Relaxed crystal structures

Rb2MoO3(SeO3) (Pnma), relaxed in r2SCAN:
{"group": "Pnma", "cell": {"a": 7.811, "b": 6.204, "c": 14.422}, "sites": [["Rb", "4c", 0.1266, 0.25, 0.0328], ["Rb", "4c", 0.1577, 0.25, 0.2993], ["Mo", "4c", 0.1014, 0.25, 0.7691], ["Se", "4c", 0.0826, 0.25, 0.5623], ["O", "4c", 0.2579, 0.25, 0.4981], ["O", "4c", 0.3291, 0.25, 0.7778], ["O", "8d", 0.047, 0.0253, 0.8349], ["O", "8d", 0.1111, 0.0481, 0.6438]]}

RbNbMoO6 (Ima2), relaxed in r2SCAN:
{"group": "Ima2", "cell": {"a": 7.276, "b": 10.614, "c": 7.306}, "sites": [["Rb", "4b", 0.25, 0.6146, 0], ["Mo", "4a", 0, 0, 0.0141], ["Nb", "4b", 0.25, 0.224, 0.2919], ["O", "4b", 0.25, 0.9459, 0.0403], ["O", "4b", 0.25, 0.3103, 0.0499], ["O", "8c", 0.0566, 0.1179, 0.2309], ["O", "8c", 0.0591, 0.1234, 0.8598]]}

RbNbMoO6 (Cc), relaxed in r2SCAN:
{"group": "Ia", "cell": {"a": 7.753, "b": 10.105, "c": 7.303, "beta": 89.24}, "sites": [["Rb", "4a", 0.25, 0.6119, 0], ["Mo", "4a", 0.0501, 0.012, -0.0166], ["Nb", "4a", 0.3361, 0.2284, 0.2572], ["O", "4a", 0.3454, 0.919, -0.0081], ["O", "4a", 0.3486, 0.3178, 0.0105], ["O", "4a", 0.16, 0.1146, 0.1884], ["O", "4a", 0.5233, 0.1154, 0.1838], ["O", "4a", 0.1639, 0.123, 0.8273], ["O", "4a", 0.5244, 0.122, 0.8238]]}

CsNbMoO6 (Cc), no spin, relaxed in r2SCAN:
{"group": "Ia", "cell": {"a": 7.563, "b": 10.356, "c": 7.308, "beta": 89.23}, "sites": [["Cs", "4a", 0.25, 0.6203, 0], ["Mo", "4a", -0.0076, 0.0082, -0.0123], ["Nb", "4a", 0.274, 0.2269, 0.2615], ["O", "4a", 0.2768, 0.9311, 0.0013], ["O", "4a", 0.2831, 0.313, 0.0176], ["O", "4a", 0.0907, 0.1173, 0.1971], ["O", "4a", 0.4628, 0.1152, 0.1929], ["O", "4a", 0.0948, 0.1243, 0.834], ["O", "4a", 0.4643, 0.1218, 0.8291]]}

RbTaMoO6 (Cc), relaxed in r2SCAN:
{"group": "Ia", "cell": {"a": 7.83, "b": 9.975, "c": 7.307, "beta": 89.64}, "sites": [["Rb", "4a", 0.25, 0.6084, 0], ["Mo", "4a", 0.0547, 0.0147, -0.0092], ["Ta", "4a", 0.3438, 0.2387, 0.2515], ["O", "4a", 0.3545, 0.913, -0.0056], ["O", "4a", 0.3567, 0.3196, 0.0058], ["O", "4a", 0.1692, 0.1167, 0.1839], ["O", "4a", 0.5276, 0.1161, 0.1816], ["O", "4a", 0.1716, 0.1216, 0.8245], ["O", "4a", 0.5274, 0.1202, 0.8234]]}

RbVMoO6 (Cc), relaxed in r2SCAN:
{"group": "Ia", "cell": {"a": 7.118, "b": 10.018, "c": 7.293, "beta": 88.68}, "sites": [["Rb", "4a", 0.25, 0.6415, 0], ["V", "4a", -0.0063, 0.0034, -0.0473], ["Mo", "4a", 0.2655, 0.2219, 0.2586], ["O", "4a", 0.275, 0.9403, -0.0158], ["O", "4a", 0.2715, 0.3207, -0.0041], ["O", "4a", 0.0814, 0.1214, 0.1792], ["O", "4a", 0.4587, 0.1256, 0.1687], ["O", "4a", 0.0866, 0.1271, 0.8086], ["O", "4a", 0.4623, 0.1256, 0.8039]]}

RbVMoO6 (Cc), relaxed in r2SCAN:
{"group": "Ia", "cell": {"a": 7.243, "b": 9.899, "c": 7.457, "beta": 94.69}, "sites": [["Rb", "4a", 0.25, 0.6344, 0], ["V", "4a", 0.0163, -0.0103, -0.0446], ["Mo", "4a", 0.2789, 0.2505, 0.2202], ["O", "4a", 0.3089, 0.9392, -0.0683], ["O", "4a", 0.2984, 0.3259, -0.0653], ["O", "4a", 0.1312, 0.124, 0.0987], ["O", "4a", 0.4965, 0.125, 0.1197], ["O", "4a", 0.1077, 0.1271, 0.7421], ["O", "4a", 0.4836, 0.1305, 0.7626]]}

Rb2TiMo3O12 (R32), relaxed in r2SCAN:
{"group": "R32", "cell": {"a": 7.407, "c": 17.127}, "sites": [["Rb", "6c", 0, 0, 0.3597], ["Ti", "3a", 0, 0, 0], ["Mo", "9e", 0.4547, 0, 0.5], ["O", "18f", 0.0789, 0.5404, 0.8587], ["O", "18f", 0.0872, 0.5498, 0.6007]]}

RbTaMoO6 (C2), relaxed in r2SCAN:
{"group": "C2", "cell": {"a": 12.907, "b": 7.368, "c": 12.598, "beta": 110.43}, "sites": [["Rb", "4c", 0.0622, 0, 0.2142], ["Rb", "4c", 0.0807, 0.4848, 0.6821], ["Mo", "2b", 0, 0.9801, 0.5], ["Mo", "2a", 0, 0.4708, 0], ["Mo", "4c", 0.7719, 0.7851, 0.0001], ["Ta", "4c", 0.7485, 0.0149, 0.2517], ["Ta", "4c", 0.7671, 0.2604, 0.5045], ["O", "4c", 0.9093, 0.3237, 0.034], ["O", "4c", 0.9083, 0.7074, 0.0339], ["O", "4c", 0.2206, 0.0146, 0.0363], ["O", "4c", 0.7746, 0.8253, 0.1466], ["O", "4c", 0.2854, 0.6942, 0.1471], ["O", "4c", 0.0917, 0.528, 0.1466], ["O", "4c", 0.9066, 0.8267, 0.5306], ["O", "4c", 0.9139, 0.1946, 0.5349], ["O", "4c", 0.2187, 0.5172, 0.5289], ["O", "4c", 0.7872, 0.3267, 0.6626], ["O", "4c", 0.2759, 0.2115, 0.6605], ["O", "4c", 0.094, 0.0056, 0.6547]]}

RbNbMoO6 (C2), no spin, relaxed in r2SCAN:
{"group": "C2", "cell": {"a": 12.99, "b": 7.36, "c": 12.621, "beta": 110.78}, "sites": [["Rb", "4c", 0.0547, 0, 0.212], ["Rb", "4c", 0.0928, 0.4948, 0.6876], ["Mo", "2b", 0, 0.9701, 0.5], ["Mo", "2a", 0, 0.4661, 0], ["Mo", "4c", 0.7723, 0.7799, 0.0027], ["Nb", "4c", 0.7482, 0.0209, 0.2523], ["Nb", "4c", 0.7717, 0.2581, 0.5097], ["O", "4c", 0.9101, 0.3188, 0.034], ["O", "4c", 0.9082, 0.7033, 0.035], ["O", "4c", 0.2215, 0.0091, 0.0365], ["O", "4c", 0.7751, 0.8203, 0.1469], ["O", "4c", 0.2865, 0.6886, 0.1465], ["O", "4c", 0.0921, 0.5265, 0.1458], ["O", "4c", 0.9082, 0.8201, 0.5314], ["O", "4c", 0.9147, 0.1924, 0.5369], ["O", "4c", 0.2202, 0.5148, 0.5279], ["O", "4c", 0.7865, 0.3249, 0.6641], ["O", "4c", 0.2749, 0.2114, 0.6601], ["O", "4c", 0.0945, 0.0039, 0.6532]]}

RbTaMoO6 (P1), relaxed in r2SCAN:
{"group": "P1", "cell": {"a": 7.368, "b": 7.414, "c": 12.597, "alpha": 72.41, "beta": 90.01, "gamma": 60.46}, "sites": [["Rb", "1a", 0, 0, 0], ["Rb", "1a", 0.1297, 0.7485, 0.4285], ["Rb", "1a", 0.4694, 0.0406, 0.5292], ["Rb", "1a", 0.6236, 0.7205, 0.8935], ["Ta", "1a", 0.0952, 0.335, 0.7208], ["Ta", "1a", 0.3297, 0.373, 0.9625], ["Ta", "1a", 0.5604, 0.4031, 0.712], ["Ta", "1a", 0.8277, 0.3789, 0.4659], ["Mo", "1a", 0.0454, 0.8736, 0.7126], ["Mo", "1a", 0.081, 0.4119, 0.2161], ["Mo", "1a", 0.5374, 0.8713, 0.2139], ["Mo", "1a", 0.625, 0.3246, 0.2162], ["O", "1a", -0.0098, 0.6797, 0.6856], ["O", "1a", 0.0038, 0.4201, 0.5556], ["O", "1a", 0.0471, 0.2972, 0.3632], ["O", "1a", 0.1193, 0.4158, 0.07], ["O", "1a", 0.1669, 0.6814, 0.8706], ["O", "1a", 0.1746, 0.041, 0.7501], ["O", "1a", 0.1826, 0.2921, 0.8788], ["O", "1a", 0.3007, 0.0481, 0.2502], ["O", "1a", 0.3034, 0.4263, 0.2528], ["O", "1a", 0.3494, 0.6961, 0.6807], ["O", "1a", 0.3671, 0.3038, 0.6876], ["O", "1a", 0.4775, 0.4381, 0.0692], ["O", "1a", 0.485, 0.6844, 0.1824], ["O", "1a", 0.5027, 0.052, 0.0691], ["O", "1a", 0.5542, 0.3168, 0.8765], ["O", "1a", 0.608, 0.4407, 0.5539], ["O", "1a", 0.6686, 0.3173, 0.3631], ["O", "1a", 0.6823, 0.0515, 0.2495], ["O", "1a", 0.6873, 0.6861, 0.3627], ["O", "1a", 0.8006, 0.0537, 0.7467], ["O", "1a", 0.8044, 0.4295, 0.7455], ["O", "1a", 0.8627, 0.3078, 0.1802], ["O", "1a", 0.8681, 0.6848, 0.1822], ["O", "1a", 0.9783, 0.057, 0.5609]]}

RbVMoO6 (P1), relaxed in r2SCAN:
{"group": "P1", "cell": {"a": 7.161, "b": 7.252, "c": 12.221, "alpha": 75.99, "beta": 73, "gamma": 61.31}, "sites": [["Rb", "1a", 0, 0, 0], ["Rb", "1a", 0.0853, 0.1239, 0.6478], ["Rb", "1a", 0.4681, 0.5, 0.5344], ["Rb", "1a", 0.6096, 0.6543, 0.1027], ["V", "1a", 0.2958, 0.339, 0.0611], ["V", "1a", 0.5051, 0.5919, 0.8136], ["V", "1a", 0.55, 0.0736, 0.8069], ["V", "1a", 0.7764, 0.8438, 0.5756], ["Mo", "1a", 0.0339, 0.5832, 0.815], ["Mo", "1a", 0.0728, 0.6459, 0.296], ["Mo", "1a", 0.5326, 0.1006, 0.3112], ["Mo", "1a", 0.9803, 0.1799, 0.3143], ["O", "1a", 0.047, 0.538, 0.9617], ["O", "1a", 0.1196, 0.236, 0.1435], ["O", "1a", 0.1245, 0.8739, 0.2609], ["O", "1a", 0.1268, 0.5929, 0.1499], ["O", "1a", 0.2348, 0.3405, 0.7668], ["O", "1a", 0.2455, 0.7089, 0.7722], ["O", "1a", 0.2935, 0.0664, 0.3283], ["O", "1a", 0.3141, 0.4346, 0.335], ["O", "1a", 0.4185, 0.5437, 0.9568], ["O", "1a", 0.4196, 0.1822, 0.9523], ["O", "1a", 0.4342, 0.9111, 0.8357], ["O", "1a", 0.4911, 0.234, 0.1409], ["O", "1a", 0.5485, 0.0547, 0.4561], ["O", "1a", 0.6094, 0.3554, 0.7697], ["O", "1a", 0.6219, 0.7218, 0.6425], ["O", "1a", 0.6287, 0.0795, 0.6516], ["O", "1a", 0.7381, 0.2376, 0.2663], ["O", "1a", 0.7425, 0.8633, 0.2601], ["O", "1a", 0.7921, 0.5508, 0.8301], ["O", "1a", 0.7992, 0.9144, 0.8374], ["O", "1a", 0.9151, 0.7081, 0.4455], ["O", "1a", 0.9196, 0.0689, 0.4556], ["O", "1a", 0.9239, 0.4359, 0.336], ["O", "1a", 0.9901, 0.7221, 0.6426]]}

RbVMoO6 (P1), relaxed in HSE06:
{"group": "P1", "cell": {"a": 7.112, "b": 7.334, "c": 12.347, "alpha": 82.04, "beta": 74.32, "gamma": 62.06}, "sites": [["Rb", "1a", 0, 0, 0], ["Rb", "1a", 0.0913, 0.0893, 0.6546], ["Rb", "1a", 0.4615, 0.467, 0.55], ["Rb", "1a", 0.6121, 0.6498, 0.1135], ["V", "1a", 0.2721, 0.3658, 0.0577], ["V", "1a", 0.5085, 0.5776, 0.8155], ["V", "1a", 0.5473, 0.0631, 0.8115], ["V", "1a", 0.7822, 0.7995, 0.5891], ["Mo", "1a", 0.0358, 0.5739, 0.814], ["Mo", "1a", 0.0408, 0.7033, 0.2892], ["Mo", "1a", 0.5079, 0.1597, 0.2981], ["Mo", "1a", 0.958, 0.2393, 0.3111], ["O", "1a", 0.0358, 0.5563, 0.9569], ["O", "1a", 0.0962, 0.2776, 0.1285], ["O", "1a", 0.0837, 0.9253, 0.2619], ["O", "1a", 0.1044, 0.63, 0.1468], ["O", "1a", 0.2272, 0.3282, 0.7678], ["O", "1a", 0.2456, 0.6889, 0.7748], ["O", "1a", 0.2654, 0.1321, 0.3001], ["O", "1a", 0.2771, 0.5099, 0.3242], ["O", "1a", 0.414, 0.5592, 0.952], ["O", "1a", 0.4074, 0.2015, 0.9459], ["O", "1a", 0.4307, 0.9112, 0.8327], ["O", "1a", 0.4641, 0.2798, 0.1332], ["O", "1a", 0.474, 0.1524, 0.4393], ["O", "1a", 0.6087, 0.3422, 0.7712], ["O", "1a", 0.6292, 0.6807, 0.6376], ["O", "1a", 0.6377, 0.0405, 0.6529], ["O", "1a", 0.7172, 0.2771, 0.2626], ["O", "1a", 0.7117, 0.9142, 0.254], ["O", "1a", 0.7863, 0.5551, 0.8261], ["O", "1a", 0.792, 0.9147, 0.837], ["O", "1a", 0.8719, 0.781, 0.4428], ["O", "1a", 0.8971, 0.1742, 0.4484], ["O", "1a", 0.8942, 0.4993, 0.3207], ["O", "1a", 1.004, 0.6795, 0.6439]]}

RbVMoO6 (P1), no spin, relaxed in r2SCAN:
{"group": "P1", "cell": {"a": 7.156, "b": 7.277, "c": 12.379, "alpha": 80.53, "beta": 73.55, "gamma": 61.53}, "sites": [["Rb", "1a", 0, 0, 0], ["Rb", "1a", 0.0915, 0.0916, 0.6567], ["Rb", "1a", 0.4692, 0.4609, 0.5503], ["Rb", "1a", 0.6082, 0.6517, 0.1127], ["V", "1a", 0.2821, 0.3556, 0.0606], ["V", "1a", 0.5114, 0.5703, 0.8162], ["V", "1a", 0.5511, 0.0551, 0.8141], ["V", "1a", 0.7885, 0.7932, 0.5914], ["Mo", "1a", 0.0397, 0.5635, 0.8174], ["Mo", "1a", 0.0453, 0.6924, 0.2905], ["Mo", "1a", 0.5079, 0.1483, 0.3068], ["Mo", "1a", 0.9596, 0.2272, 0.3136], ["O", "1a", 0.0412, 0.5444, 0.9612], ["O", "1a", 0.1004, 0.2685, 0.1362], ["O", "1a", 0.0923, 0.9179, 0.2611], ["O", "1a", 0.1147, 0.6212, 0.1468], ["O", "1a", 0.2405, 0.3133, 0.7721], ["O", "1a", 0.2514, 0.6825, 0.7757], ["O", "1a", 0.272, 0.1156, 0.3088], ["O", "1a", 0.2842, 0.49, 0.3269], ["O", "1a", 0.4159, 0.5459, 0.9554], ["O", "1a", 0.4152, 0.1825, 0.9509], ["O", "1a", 0.4381, 0.8952, 0.8354], ["O", "1a", 0.4746, 0.2643, 0.1363], ["O", "1a", 0.4817, 0.131, 0.4495], ["O", "1a", 0.6144, 0.3284, 0.7736], ["O", "1a", 0.6362, 0.6691, 0.6427], ["O", "1a", 0.6427, 0.0362, 0.6545], ["O", "1a", 0.7152, 0.2737, 0.269], ["O", "1a", 0.7225, 0.9024, 0.2583], ["O", "1a", 0.7949, 0.536, 0.8305], ["O", "1a", 0.8009, 0.9002, 0.8384], ["O", "1a", 0.8826, 0.7702, 0.4451], ["O", "1a", 0.9034, 0.152, 0.4527], ["O", "1a", 0.8993, 0.4912, 0.3255], ["O", "1a", 0.0123, 0.6692, 0.6465]]}

RbVMoO6 (Cc), relaxed in r2SCAN:
{"group": "Ia", "cell": {"a": 7.38, "b": 10.084, "c": 6.988, "beta": 88.04}, "sites": [["Rb", "4a", 0.25, 0.619, 0], ["Mo", "4a", 0.0125, 0.0052, -0.003], ["V", "4a", 0.2843, 0.2167, 0.295], ["O", "4a", 0.2913, 0.9265, 0.0232], ["O", "4a", 0.2932, 0.3066, 0.033], ["O", "4a", 0.1102, 0.1173, 0.2318], ["O", "4a", 0.4699, 0.1182, 0.2174], ["O", "4a", 0.1191, 0.1267, 0.8454], ["O", "4a", 0.4801, 0.1229, 0.8314]]}
